Relaxed point defects in CdS (F-43m)

Each is one defect in a periodic cell, named by the atoms that it adds and removes. Nearby atoms may have rearranged, and its site needn't be the most stable one. Unless it was free, the lattice is the bulk crystal's, which may come from another functional.

One S vacancy (Cd27S26, charge +2), relaxed in r2SCAN:
53
Lattice="-8.8171 0 8.8171 0 8.8171 8.8171 -8.8171 8.8171 0" pbc="T T T"
Cd -5.87 2.945 2.939
Cd -0.332 3.283 3.27
Cd -5.54 8.484 3.269
S -4.4 4.408 4.413
S -7.395 7.336 4.405
S -10.284 10.236 4.407
Cd -11.755 5.888 5.872
Cd -5.897 5.881 5.87
Cd -8.805 8.831 5.927
Cd -11.753 11.736 5.871
Cd -5.885 11.751 5.934
S -7.397 4.407 7.331
S -10.29 7.339 7.336
S -4.4 7.33 7.335
S -13.219 10.236 7.338
S -10.294 13.226 7.336
S -7.343 10.279 7.361
Cd -5.54 3.281 8.471
Cd -0.34 8.484 8.472
Cd -8.807 5.937 8.816
Cd -11.7 8.83 8.82
Cd -5.872 8.81 8.806
Cd -8.824 11.762 8.803
Cd -2.997 11.752 8.82
Cd -5.89 14.641 8.823
Cd -11.756 14.698 8.833
S -10.291 4.409 10.229
S -13.221 7.335 10.233
S -7.344 7.353 10.281
S -10.267 10.278 10.283
S -4.424 10.279 10.278
S -13.217 13.223 10.331
S -7.345 13.197 10.281
S -10.288 16.154 10.331
Cd -11.756 5.879 11.73
Cd -5.883 5.938 11.744
Cd -2.992 8.834 11.741
Cd -11.697 11.75 11.741
Cd -8.805 14.64 11.738
Cd -8.82 8.809 11.753
S -10.292 7.33 13.228
S -13.218 10.334 13.229
S -7.347 10.278 13.202
S -16.109 13.227 13.232
S -10.292 13.23 13.227
S -13.216 16.158 13.227
Cd -5.886 8.832 14.634
Cd -8.809 11.749 14.628
Cd -11.758 8.832 14.688
Cd -17.614 14.697 14.692
S -10.296 10.333 16.149
S -13.217 13.232 16.154
S -16.114 16.154 16.157

One S vacancy (Cd27S26, charge -2), relaxed in r2SCAN:
53
Lattice="-8.8171 0 8.8171 0 8.8171 8.8171 -8.8171 8.8171 0" pbc="T T T"
Cd -8.839 6.005 2.865
S -4.385 4.393 4.391
S -7.342 7.324 4.427
S -10.258 10.277 4.376
Cd -11.758 5.909 5.874
Cd -5.884 5.853 5.876
Cd -8.84 8.784 5.878
Cd -2.935 8.779 5.873
Cd -11.757 11.711 5.869
Cd -8.805 14.672 5.865
S -7.364 4.402 7.332
S -7.34 10.29 7.332
S -10.306 7.334 7.424
S -4.402 7.306 7.36
S -13.248 10.281 7.372
S -10.304 13.208 7.35
Cd -8.452 0.491 8.757
Cd -5.874 8.817 8.799
Cd -8.811 11.762 8.815
Cd -6.464 2.431 8.853
Cd -11.651 2.99 8.864
Cd -8.845 5.786 8.87
Cd -14.674 6.004 8.878
Cd -11.837 8.805 8.885
Cd -11.773 14.667 8.889
S -13.4 13.061 10.108
S -10.169 16.303 10.101
S -7.346 7.334 10.278
S -10.296 10.296 10.295
S -4.398 10.293 10.266
S -7.347 13.248 10.281
S -10.1 4.229 10.457
S -13.34 7.479 10.465
Cd -11.731 5.842 11.664
Cd -17.037 11.216 11.698
Cd -11.857 11.81 11.7
Cd -5.882 11.765 11.743
Cd -14.667 14.612 11.691
Cd -11.678 17.624 11.68
Cd -8.821 8.817 11.755
Cd -15.058 9.286 11.817
S -10.317 13.29 13.13
S -13.207 16.154 13.145
S -10.288 7.304 13.199
S -7.351 10.29 13.225
S -16.145 13.213 13.222
S -13.162 10.318 13.29
Cd -14.633 11.82 14.72
Cd -8.875 11.82 14.656
Cd -14.674 17.609 14.687
S -10.342 10.319 16.092
S -16.172 16.153 16.145
S -13.193 13.286 16.254

One S vacancy (Cd27S26, charge -1, atomic moments summing to 0.5 μB), loosely relaxed in r2SCAN:
53
Lattice="-8.8171 0 8.8171 0 8.8171 8.8171 -8.8171 8.8171 0" pbc="T T T"
Cd -8.828 5.96 2.896
Cd -11.693 8.815 2.891
S -10.214 10.301 4.346
S -4.396 4.395 4.403
S -7.33 7.368 4.393
Cd -11.759 5.9 5.872
Cd -5.897 5.861 5.882
Cd -8.826 8.805 5.881
Cd -11.755 11.717 5.867
S -4.408 7.324 7.349
S -7.341 10.287 7.348
S -10.294 13.212 7.34
S -7.332 4.349 7.38
S -10.297 7.339 7.394
S -13.291 10.304 7.398
Cd -11.683 2.975 8.841
Cd -8.832 5.807 8.843
Cd -14.685 5.966 8.847
Cd -5.873 8.818 8.815
Cd -8.816 11.763 8.819
Cd -11.767 14.682 8.847
Cd -8.531 0.379 8.902
Cd -11.821 8.813 8.852
Cd -15.12 11.367 9.007
S -13.362 13.09 10.156
S -10.182 16.272 10.154
S -7.347 7.327 10.278
S -10.302 10.29 10.285
S -4.391 10.29 10.274
S -7.347 13.244 10.278
S -10.143 4.267 10.411
S -13.323 7.449 10.409
Cd -17.2 11.342 11.533
Cd -11.739 5.861 11.713
Cd -8.821 8.819 11.741
Cd -14.973 9.172 11.684
Cd -11.822 11.791 11.721
Cd -5.877 11.768 11.736
Cd -14.683 14.633 11.717
S -10.281 7.324 13.214
S -13.218 10.297 13.24
S -7.349 10.288 13.212
S -16.179 13.158 13.172
S -10.299 13.26 13.17
S -13.217 16.161 13.172
Cd -11.753 8.816 14.691
Cd -14.668 11.795 14.705
Cd -8.842 11.793 14.674
Cd -17.61 14.679 14.676
Cd -14.689 17.628 14.685
S -10.282 10.293 16.147
S -13.212 13.26 16.215
S -16.189 16.201 16.181

One Cd vacancy (Cd26S27, charge -2), relaxed in r2SCAN:
53
Lattice="-8.8171 0 8.8171 0 8.8171 8.8171 -8.8171 8.8171 0" pbc="T T T"
S -4.41 4.41 4.409
S -7.347 7.341 4.393
S -10.299 10.291 4.396
Cd -8.821 8.826 5.845
Cd -2.936 2.944 5.882
Cd -5.889 5.895 5.879
S -7.342 4.398 7.339
S -10.286 7.345 7.346
S -4.403 7.339 7.345
S -13.236 10.288 7.336
S -7.352 10.283 7.348
S -10.295 13.236 7.342
Cd -8.819 5.856 8.816
Cd -11.787 8.823 8.814
Cd -5.856 8.824 8.817
Cd -8.821 11.793 8.816
Cd -14.782 11.679 8.878
Cd -11.703 14.764 8.885
S -16.283 10.177 10.169
S -10.216 16.244 10.203
S -10.296 4.4 10.294
S -13.241 7.341 10.29
S -7.35 7.344 10.289
S -10.287 10.281 10.285
S -4.404 10.292 10.292
S -13.236 13.205 10.26
S -7.347 13.239 10.292
Cd -14.779 8.899 11.673
Cd -17.571 11.684 11.671
Cd -5.888 11.765 11.749
Cd -8.895 14.768 11.693
Cd -11.697 17.576 11.684
Cd -11.756 5.897 11.751
Cd -8.821 8.824 11.787
Cd -11.774 11.768 11.774
Cd -14.688 14.678 11.764
S -10.295 7.341 13.241
S -13.227 10.246 13.231
S -7.34 10.291 13.235
S -16.194 13.21 13.219
S -10.26 13.205 13.237
S -13.225 16.174 13.222
Cd -14.682 11.771 14.679
Cd -11.768 14.681 14.683
Cd -11.679 8.897 14.784
Cd -8.888 11.676 14.783
Cd -17.57 14.767 14.757
Cd -14.761 17.57 14.753
S -13.219 13.21 16.192
S -16.243 16.245 16.238
S -10.169 10.168 16.29
Cd -11.674 11.682 17.565
Cd -14.762 14.768 17.563

One Cd vacancy (Cd26S27, charge -1, atomic moments summing to 0.7 μB), relaxed in r2SCAN:
53
Lattice="-8.8171 0 8.8171 0 8.8171 8.8171 -8.8171 8.8171 0" pbc="T T T"
Cd -5.882 2.948 2.937
S -4.41 4.41 4.408
S -7.341 7.347 4.397
S -10.283 10.301 4.397
Cd -2.943 2.946 5.876
Cd -5.887 5.895 5.879
Cd -8.818 8.824 5.853
S -7.344 4.4 7.34
S -10.286 7.349 7.347
S -4.405 7.347 7.339
S -7.351 10.286 7.345
S -10.295 13.227 7.341
S -13.236 10.298 7.352
Cd -8.82 5.861 8.815
Cd -11.781 8.822 8.818
Cd -5.866 8.822 8.812
Cd -8.823 11.776 8.815
Cd -11.732 14.739 8.843
Cd -14.792 11.694 8.884
S -16.288 10.161 10.163
S -10.295 4.401 10.293
S -13.239 7.349 10.295
S -7.352 7.347 10.287
S -10.291 10.285 10.287
S -4.405 10.299 10.278
S -13.237 13.212 10.268
S -7.347 13.227 10.289
S -10.268 16.188 10.26
Cd -2.9 8.821 11.709
Cd -14.776 8.904 11.679
Cd -17.564 11.694 11.66
Cd -8.853 14.739 11.725
Cd -11.757 5.896 11.75
Cd -8.826 8.822 11.777
Cd -11.776 11.761 11.773
Cd -14.696 14.689 11.756
S -10.3 7.347 13.237
S -13.227 10.251 13.23
S -7.356 10.299 13.233
S -16.184 13.213 13.217
S -10.268 13.21 13.237
S -13.226 16.183 13.224
Cd -5.924 8.819 14.734
Cd -14.682 11.764 14.68
Cd -17.608 14.74 14.723
Cd -11.759 14.688 14.693
Cd -11.681 8.902 14.777
Cd -8.894 11.686 14.792
S -13.216 13.212 16.184
S -16.19 16.19 16.186
S -10.16 10.15 16.297
Cd -11.663 11.69 17.561
Cd -14.729 14.739 17.604

One interstitial S atom (Cd27S28, charge -2), relaxed in r2SCAN:
55
Lattice="-8.8171 0 8.8171 0 8.8171 8.8171 -8.8171 8.8171 0" pbc="T T T"
Cd -2.941 2.939 0.041
Cd -5.944 5.937 0.085
Cd -2.92 0.069 2.92
Cd -0.056 2.942 2.933
Cd -8.773 5.929 2.917
Cd -5.924 8.8 2.927
S -4.418 4.409 4.422
S -7.364 7.365 4.442
S -10.283 10.286 4.439
Cd -5.919 0.064 5.931
Cd -8.786 2.94 5.902
Cd -5.897 5.897 5.894
Cd -0.071 5.917 5.932
Cd -8.83 8.827 5.917
Cd -2.942 8.78 5.903
Cd -11.763 11.757 5.896
S -10.322 7.331 7.345
S -7.365 4.431 7.37
S -4.436 7.353 7.369
S -13.217 10.285 7.378
S -7.347 10.296 7.36
S -10.29 13.2 7.374
Cd -8.847 0.048 8.825
Cd -5.902 2.942 8.788
Cd -8.825 5.917 8.833
Cd -2.918 5.912 8.777
Cd -11.748 8.829 8.838
Cd -5.912 8.814 8.837
Cd -8.833 11.738 8.841
S -13.219 13.236 10.033
S -10.294 4.431 10.288
S -7.329 7.317 10.336
S -13.227 7.369 10.302
S -16.187 10.297 10.287
S -10.313 10.298 10.332
S -4.436 10.285 10.284
S -7.371 13.204 10.301
S -10.283 16.188 10.28
Cd -11.766 5.898 11.756
Cd -8.823 8.817 11.756
Cd -11.802 11.816 11.813
Cd -5.894 11.755 11.764
Cd -14.647 14.667 11.838
S -10.296 7.352 13.226
S -13.254 10.021 13.244
S -7.367 10.281 13.228
S -10.015 13.253 13.225
S -13.235 16.466 13.244
S -16.454 13.238 13.261
S -13.232 13.223 13.259
Cd -14.681 11.826 14.699
Cd -11.82 14.684 14.662
S -10.304 10.294 16.167
S -16.205 16.194 16.199
S -13.27 13.26 16.477

S in place of one Cd atom (Cd26S28, charge +1, atomic moments summing to 0.7 μB), relaxed in r2SCAN:
54
Lattice="-8.8171 0 8.8171 0 8.8171 8.8171 -8.8171 8.8171 0" pbc="T T T"
Cd -3.003 3.006 0.177
Cd -5.893 8.752 2.924
Cd -5.861 2.953 2.959
Cd -0.171 3.023 3.019
S -4.411 4.456 4.407
S -7.398 7.368 4.373
S -10.337 10.251 4.4
Cd -8.644 3.008 5.816
Cd -5.858 5.982 5.844
Cd -2.977 8.711 5.841
Cd -2.964 2.953 5.852
Cd -8.843 8.842 5.884
Cd -5.891 11.718 5.895
Cd -8.789 14.644 5.889
S -7.326 4.511 7.329
S -10.306 7.342 7.329
S -13.233 10.251 7.297
S -10.303 13.194 7.332
S -4.384 7.359 7.399
S -7.359 10.264 7.359
Cd -5.795 3.026 8.643
S -8.79 0.46 8.839
Cd -8.817 5.955 8.817
Cd -11.75 8.842 8.791
Cd -5.889 8.844 8.842
Cd -8.819 11.773 8.815
Cd -11.748 14.644 8.845
Cd -5.882 14.641 8.784
S -16.371 10.421 10.075
S -13.261 7.367 10.236
S -10.305 4.51 10.309
S -7.327 7.341 10.308
S -4.402 10.248 10.34
S -10.275 10.265 10.276
S -13.252 13.148 10.294
S -7.334 13.196 10.299
S -10.341 16.061 10.338
Cd -8.792 8.844 11.748
Cd -11.741 11.719 11.744
Cd -8.849 14.643 11.748
Cd -11.79 5.983 11.778
Cd -14.703 14.659 11.751
Cd -11.762 17.536 11.761
S -13.235 10.235 13.217
S -7.295 10.249 13.236
S -16.158 13.146 13.201
S -13.222 16.076 13.229
S -10.235 7.359 13.253
S -10.284 13.137 13.264
Cd -11.748 14.653 14.704
Cd -14.687 17.537 14.688
S -16.106 16.058 16.108
S -13.185 13.134 16.167
S -10.035 10.382 16.42

Cd in place of one S atom (Cd28S26, charge +4), relaxed in r2SCAN:
54
Lattice="-8.8171 0 8.8171 0 8.8171 8.8171 -8.8171 8.8171 0" pbc="T T T"
Cd -5.878 2.941 2.944
Cd -8.888 8.747 3.003
Cd -0.337 3.435 3.272
Cd -5.387 8.477 3.287
S -4.368 4.446 4.334
S -7.374 7.356 4.393
S -10.273 10.264 4.393
Cd -3.006 3.078 5.939
Cd -5.749 5.828 5.93
Cd -11.761 5.88 5.884
Cd -5.856 11.779 5.928
Cd -8.821 8.853 6.186
S -7.357 4.446 7.297
S -4.365 7.416 7.302
S -13.179 10.266 7.303
S -10.217 13.262 7.307
S -10.32 7.31 7.371
S -7.293 10.331 7.382
Cd -0.351 8.475 8.331
Cd -5.539 3.277 8.478
Cd -2.999 5.827 8.687
Cd -8.769 5.937 8.814
Cd -5.881 8.81 8.817
Cd -11.706 8.862 8.828
Cd -8.827 11.759 8.814
Cd -5.864 14.651 8.803
S -10.284 4.42 10.19
S -13.213 7.342 10.203
S -4.442 10.334 10.228
S -7.299 13.183 10.238
S -7.333 7.361 10.274
S -10.254 10.285 10.275
S -13.176 13.261 10.3
S -10.278 16.17 10.314
Cd -11.698 5.934 11.672
Cd -5.881 5.933 11.711
Cd -8.803 8.823 11.741
Cd -11.694 11.748 11.708
Cd -8.807 14.391 11.737
Cd -3.259 8.85 11.757
S -10.27 7.348 13.214
S -7.333 10.285 13.193
S -13.204 10.374 13.227
S -16.072 13.234 13.228
S -10.32 13.197 13.262
S -13.251 16.125 13.264
Cd -8.733 5.932 14.644
Cd -11.694 8.898 14.638
Cd -5.891 8.863 14.646
Cd -8.765 11.752 14.63
S -10.28 10.376 16.145
S -13.212 13.242 16.151
S -16.08 16.161 16.157
Cd -11.804 11.781 17.607

Cd in place of one S atom (Cd28S26, charge -2), relaxed in r2SCAN:
54
Lattice="-8.8171 0 8.8171 0 8.8171 8.8171 -8.8171 8.8171 0" pbc="T T T"
Cd -2.952 5.829 3.017
Cd -5.875 8.485 2.995
Cd -11.624 8.914 2.962
S -10.124 10.503 4.237
S -4.404 4.311 4.441
S -7.428 7.158 4.547
Cd -8.847 8.915 5.735
Cd -5.853 11.683 5.839
Cd -5.844 5.787 5.923
Cd -0.079 5.819 5.883
Cd -11.775 5.887 5.9
Cd -11.771 11.581 5.886
Cd -14.702 8.913 6.024
S -7.473 4.472 7.31
S -4.402 7.302 7.339
S -10.382 7.528 7.279
S -7.351 10.246 7.338
S -10.321 13.125 7.34
S -13.429 10.498 7.541
Cd -8.931 6.036 8.705
Cd -5.87 8.782 8.804
Cd -11.912 8.917 8.816
Cd -8.82 11.707 8.825
Cd -2.893 11.681 8.801
Cd -11.807 14.601 8.779
Cd -5.861 14.604 8.8
Cd -8.855 17.296 8.808
Cd -6.306 3.328 9.231
S -10.379 4.532 10.187
S -13.148 7.198 10.24
S -7.346 7.308 10.291
S -10.304 10.246 10.303
S -4.405 10.248 10.289
S -7.365 13.177 10.302
Cd -16.289 9.98 10.413
S -13.188 13.273 10.405
S -10.428 15.981 10.357
Cd -8.365 3.538 11.307
Cd -8.828 8.774 11.767
Cd -11.802 11.67 11.812
Cd -5.891 11.709 11.758
Cd -8.875 14.608 11.805
Cd -14.576 14.847 11.866
S -13.284 10.162 13.194
S -7.366 10.25 13.244
S -10.31 7.321 13.253
S -10.343 13.143 13.289
S -16.054 13.345 13.321
S -13.154 16.341 13.321
Cd -11.765 8.872 14.713
Cd -8.87 11.67 14.75
S -13.196 13.14 16.146
S -16.114 16.002 16.076
S -10.246 10.159 16.235

Cd in place of one S atom (Cd28S26, charge +1, atomic moments summing to 0.4 μB), relaxed in r2SCAN:
54
Lattice="-8.8171 0 8.8171 0 8.8171 8.8171 -8.8171 8.8171 0" pbc="T T T"
Cd -5.886 5.878 0.02
Cd -5.877 2.943 2.935
Cd -8.793 5.878 2.926
Cd -2.952 5.873 2.938
Cd -5.702 8.786 3.122
Cd -0.24 3.174 3.174
S -4.394 4.379 4.42
S -7.335 7.33 4.412
S -10.283 10.226 4.412
Cd -11.752 5.884 5.877
Cd -5.872 5.873 5.864
Cd -2.937 8.748 5.877
Cd -8.776 8.798 5.906
Cd -11.753 11.719 5.879
Cd -5.855 11.752 5.92
Cd -8.809 14.687 5.892
S -7.388 4.413 7.328
S -10.287 7.347 7.345
S -13.221 10.225 7.346
S -10.292 13.199 7.34
S -4.412 7.307 7.363
S -7.34 10.283 7.354
Cd -5.648 3.172 8.567
Cd -0.192 8.777 8.611
Cd -8.811 5.922 8.82
Cd -5.871 8.82 8.81
Cd -8.812 11.758 8.818
Cd -2.98 11.756 8.8
Cd -11.74 14.687 8.826
Cd -11.727 8.799 8.856
S -10.298 4.41 10.247
S -13.225 7.337 10.299
S -7.343 7.353 10.287
Cd -16.166 10.26 10.279
S -10.276 10.283 10.29
S -4.411 10.282 10.283
S -13.218 13.216 10.321
S -7.344 13.213 10.286
S -10.271 16.158 10.276
Cd -2.963 8.802 11.718
Cd -5.881 5.92 11.75
Cd -8.822 8.819 11.76
Cd -11.713 11.752 11.774
S -10.27 7.305 13.218
S -7.347 10.282 13.217
S -16.123 13.22 13.237
S -10.275 13.257 13.215
S -13.218 16.162 13.227
S -13.131 10.334 13.318
Cd -8.831 11.755 14.649
Cd -5.911 8.802 14.663
S -10.376 10.342 16.072
S -13.231 13.257 16.174
S -16.165 16.153 16.17

Cd in place of one S atom (Cd28S26, charge +3, atomic moments summing to 0.5 μB), relaxed in r2SCAN:
54
Lattice="-8.8171 0 8.8171 0 8.8171 8.8171 -8.8171 8.8171 0" pbc="T T T"
Cd -8.535 9.106 2.654
Cd -5.871 2.945 2.934
Cd -0.24 3.268 3.176
Cd -5.529 8.569 3.196
S -4.385 4.43 4.374
S -7.439 7.372 4.382
S -10.272 10.2 4.396
Cd -2.953 3.003 5.888
Cd -11.765 5.877 5.886
Cd -5.819 5.884 5.877
Cd -5.869 11.77 5.923
Cd -8.838 8.819 6.091
S -7.365 4.446 7.301
S -4.381 7.38 7.321
S -13.19 10.261 7.314
S -10.255 13.246 7.325
S -10.323 7.306 7.384
S -7.322 10.303 7.364
Cd -5.554 3.269 8.492
Cd -0.258 8.571 8.47
Cd -8.787 5.922 8.829
Cd -2.944 5.881 8.759
Cd -11.718 8.848 8.836
Cd -5.875 8.821 8.812
Cd -8.819 11.762 8.807
Cd -2.982 11.771 8.805
Cd -5.876 14.657 8.813
S -10.291 4.412 10.226
S -13.216 7.331 10.234
S -7.333 7.359 10.273
S -10.261 10.287 10.275
S -4.422 10.303 10.258
S -7.327 13.199 10.264
S -13.182 13.259 10.307
S -10.263 16.185 10.377
Cd -11.719 5.908 11.722
Cd -5.895 5.92 11.728
Cd -8.802 8.827 11.739
Cd -11.71 11.742 11.722
Cd -3.156 8.817 11.775
Cd -8.827 14.488 11.762
S -10.269 7.35 13.212
S -13.208 10.346 13.238
S -7.334 10.288 13.199
S -16.106 13.225 13.234
S -10.322 13.19 13.262
S -13.264 16.122 13.265
Cd -8.781 11.745 14.646
Cd -8.783 5.906 14.661
Cd -11.718 8.847 14.658
Cd -5.899 8.849 14.658
S -10.294 10.348 16.146
S -13.223 13.231 16.163
S -16.113 16.148 16.157

Cd in place of one S atom (Cd28S26, charge -1, atomic moments summing to 0.5 μB), relaxed in r2SCAN:
54
Lattice="-8.8171 0 8.8171 0 8.8171 8.8171 -8.8171 8.8171 0" pbc="T T T"
Cd -2.948 5.823 3.014
Cd -5.859 8.446 3.014
Cd -11.636 8.924 2.976
S -10.115 10.502 4.23
S -4.4 4.315 4.443
S -7.431 7.168 4.551
Cd -8.859 8.922 5.748
Cd -5.86 11.687 5.843
Cd -5.841 5.788 5.922
Cd -0.072 5.814 5.882
Cd -11.773 5.888 5.898
Cd -2.95 8.844 5.897
Cd -11.766 11.579 5.885
Cd -14.694 8.922 6.016
S -7.473 4.478 7.31
S -4.406 7.307 7.348
S -10.384 7.523 7.28
S -7.351 10.25 7.339
S -10.321 13.131 7.34
S -13.431 10.5 7.545
Cd -8.929 6.041 8.709
Cd -5.88 8.788 8.813
Cd -11.905 8.923 8.811
Cd -8.824 11.711 8.824
Cd -2.901 11.686 8.805
Cd -11.803 14.604 8.782
Cd -5.862 14.604 8.803
Cd -8.882 17.261 8.789
Cd -6.295 3.326 9.218
S -10.375 4.528 10.184
S -13.145 7.202 10.239
S -7.351 7.313 10.294
S -10.306 10.25 10.305
S -4.405 10.25 10.288
S -7.364 13.178 10.302
Cd -16.273 9.951 10.402
S -13.192 13.281 10.405
S -10.425 15.995 10.365
Cd -8.369 3.518 11.3
Cd -8.83 8.782 11.767
Cd -11.804 11.678 11.804
Cd -5.887 11.714 11.762
Cd -8.867 14.609 11.803
Cd -14.584 14.853 11.864
S -13.279 10.16 13.2
S -7.367 10.253 13.245
S -10.307 7.32 13.252
S -10.344 13.142 13.287
S -16.058 13.338 13.31
S -13.157 16.336 13.322
Cd -8.861 11.68 14.746
S -13.197 13.141 16.142
S -16.112 16.014 16.08
S -10.25 10.162 16.228

One interstitial Cd atom (Cd65S64, charge +2), relaxed in r2SCAN:
129
Lattice="-11.7562 0 11.7562 0 11.7562 11.7562 -11.7562 11.7562 0" pbc="T T T"
Cd -2.938 2.938 0.008
Cd -0.074 0.075 0.075
Cd -5.804 5.807 0.071
Cd -8.818 8.82 0.244
Cd -2.937 0.007 2.938
Cd -5.868 2.938 2.938
Cd -0.008 2.938 2.939
Cd -2.938 5.867 2.939
Cd -8.803 5.861 2.974
Cd -11.77 8.827 2.973
Cd -5.861 8.804 2.974
Cd -8.827 11.771 2.974
S -4.407 4.405 4.409
S -7.345 7.344 4.413
S -10.285 10.284 4.413
S -13.225 13.222 4.408
Cd -5.801 0.078 5.802
Cd -0.072 5.806 5.804
Cd -2.937 2.938 5.869
Cd -8.806 2.973 5.863
Cd -11.75 5.885 5.884
Cd -5.878 5.877 5.88
Cd -14.661 8.829 5.862
Cd -8.816 8.817 5.887
Cd -2.973 8.805 5.862
Cd -11.755 11.755 5.879
Cd -5.883 11.75 5.884
Cd -8.828 14.662 5.862
S -7.347 4.408 7.349
S -10.285 7.345 7.349
S -4.41 7.344 7.347
S -13.222 10.285 7.349
S -7.347 10.284 7.348
S -10.286 13.221 7.348
S -16.163 13.224 7.359
S -13.224 16.162 7.356
Cd -8.821 0.247 8.822
Cd -11.773 2.975 8.828
Cd -5.862 2.973 8.808
Cd -14.663 5.865 8.829
Cd -8.817 5.886 8.818
Cd -2.971 5.861 8.805
Cd -17.389 8.829 8.813
Cd -11.748 8.818 8.817
Cd -5.885 8.817 8.817
Cd -0.243 8.82 8.819
Cd -8.816 11.749 8.817
Cd -14.659 11.774 8.808
Cd -2.973 11.771 8.826
Cd -11.77 14.663 8.806
Cd -5.862 14.662 8.828
Cd -8.817 17.394 8.814
S -10.287 4.409 10.288
S -13.223 7.346 10.288
S -7.347 7.346 10.287
S -16.124 10.321 10.324
S -10.286 10.285 10.287
S -4.41 10.284 10.287
S -13.224 13.227 10.295
S -7.346 13.221 10.287
S -19.069 13.263 10.323
S -10.316 16.125 10.319
S -16.163 16.162 10.295
S -13.262 19.067 10.318
Cd -8.816 8.818 11.748
Cd -8.828 2.975 11.774
Cd -11.756 5.879 11.756
Cd -5.883 5.885 11.75
Cd -14.661 8.807 11.772
Cd -2.971 8.827 11.771
Cd -17.616 11.777 11.779
Cd -11.75 11.752 11.75
Cd -5.878 11.755 11.755
Cd -14.694 14.697 11.758
Cd -8.804 14.663 11.77
Cd -11.771 17.617 11.774
S -13.224 4.405 13.226
S -10.287 7.346 13.223
S -16.162 7.354 13.227
S -13.226 10.295 13.226
S -7.347 10.285 13.223
S -22.031 13.222 13.227
S -16.158 13.233 13.234
S -10.294 13.227 13.225
S -4.406 13.222 13.226
S -19.096 16.164 13.228
S -13.23 16.159 13.231
S -7.353 16.162 13.226
S -16.163 19.094 13.226
S -13.223 22.029 13.225
S -19.068 10.316 13.267
S -10.316 19.067 13.266
Cd -8.829 5.865 14.663
Cd -11.772 8.808 14.66
Cd -5.861 8.829 14.661
Cd -14.695 11.759 14.696
Cd -8.807 11.774 14.659
Cd -17.633 14.698 14.697
Cd -11.757 14.698 14.695
Cd -14.695 17.634 14.695
S -10.323 10.322 16.124
S -19.072 19.071 16.127
S -13.226 7.355 16.163
S -16.163 10.293 16.164
S -19.095 13.224 16.165
S -13.233 13.233 16.158
S -7.358 13.224 16.164
S -22.033 16.162 16.164
S -16.16 16.16 16.16
S -10.294 16.162 16.165
S -13.225 19.094 16.165
S -16.164 22.031 16.165
Cd -8.813 8.828 17.389
Cd -11.777 11.778 17.615
Cd -14.696 14.698 17.633
Cd -17.617 17.62 17.617
S -13.264 10.318 19.068
S -16.164 13.225 19.096
S -10.322 13.264 19.07
S -19.069 16.124 19.07
S -13.227 16.164 19.097
S -22.038 19.108 19.104
S -16.127 19.071 19.073
S -19.11 22.041 19.11
Cd -20.57 20.565 20.572
S -13.225 13.222 22.032
S -16.163 16.162 22.034
S -19.104 19.107 22.039
S -22.036 22.034 22.038
